Relaxed crystal structures

MgCuBi (F-43m), relaxed in r2SCAN:
{"group": "F-43m", "cell": {"a": 6.36}, "sites": [["Mg", "4a", 0, 0, 0], ["Cu", "4c", 0.25, 0.25, 0.25], ["Bi", "4b", 0.5, 0.5, 0.5]]}

MgPtAu (Pnma), relaxed in r2SCAN:
{"group": "Pnma", "cell": {"a": 5.604, "b": 4.099, "c": 8.478}, "sites": [["Mg", "4c", 0.6527, 0.25, 0.0928], ["Pt", "4c", 0.1368, 0.25, 0.0782], ["Au", "4c", 0.106, 0.25, 0.7373]]}

MgPtAu (Cmmm), relaxed in r2SCAN:
{"group": "Cmmm", "cell": {"a": 12.42, "b": 4.042, "c": 3.874}, "sites": [["Mg", "4g", 0.335, 0, 0], ["Pt", "4h", 0.1712, 0, 0.5], ["Au", "2c", 0.5, 0, 0.5], ["Au", "2a", 0, 0, 0]]}

MgPdPt (Cmmm), relaxed in r2SCAN:
{"group": "Cmmm", "cell": {"a": 12.027, "b": 3.964, "c": 3.859}, "sites": [["Mg", "4g", 0.3417, 0, 0], ["Pt", "4h", 0.1684, 0, 0.5], ["Pd", "2c", 0.5, 0, 0.5], ["Pd", "2a", 0, 0, 0]]}

MgCuAs (F-43m), relaxed in r2SCAN:
{"group": "F-43m", "cell": {"a": 5.869}, "sites": [["Mg", "4a", 0, 0, 0], ["Cu", "4c", 0.25, 0.25, 0.25], ["As", "4b", 0.5, 0.5, 0.5]]}

MgRhAu (P4/nmm), relaxed in r2SCAN:
{"group": "P4/nmm", "origin": 2, "cell": {"a": 2.862, "c": 11.749}, "sites": [["Au", "2c", 0.25, 0.25, 0.0976], ["Mg", "2c", 0.25, 0.25, 0.7311], ["Rh", "2c", 0.25, 0.25, 0.4272]]}

MgPdPt (Cmmm), relaxed in r2SCAN:
{"group": "Cmmm", "cell": {"a": 12.211, "b": 3.961, "c": 3.83}, "sites": [["Mg", "4g", 0.3435, 0, 0], ["Pd", "4h", 0.1686, 0, 0.5], ["Pt", "2c", 0.5, 0, 0.5], ["Pt", "2a", 0, 0, 0]]}
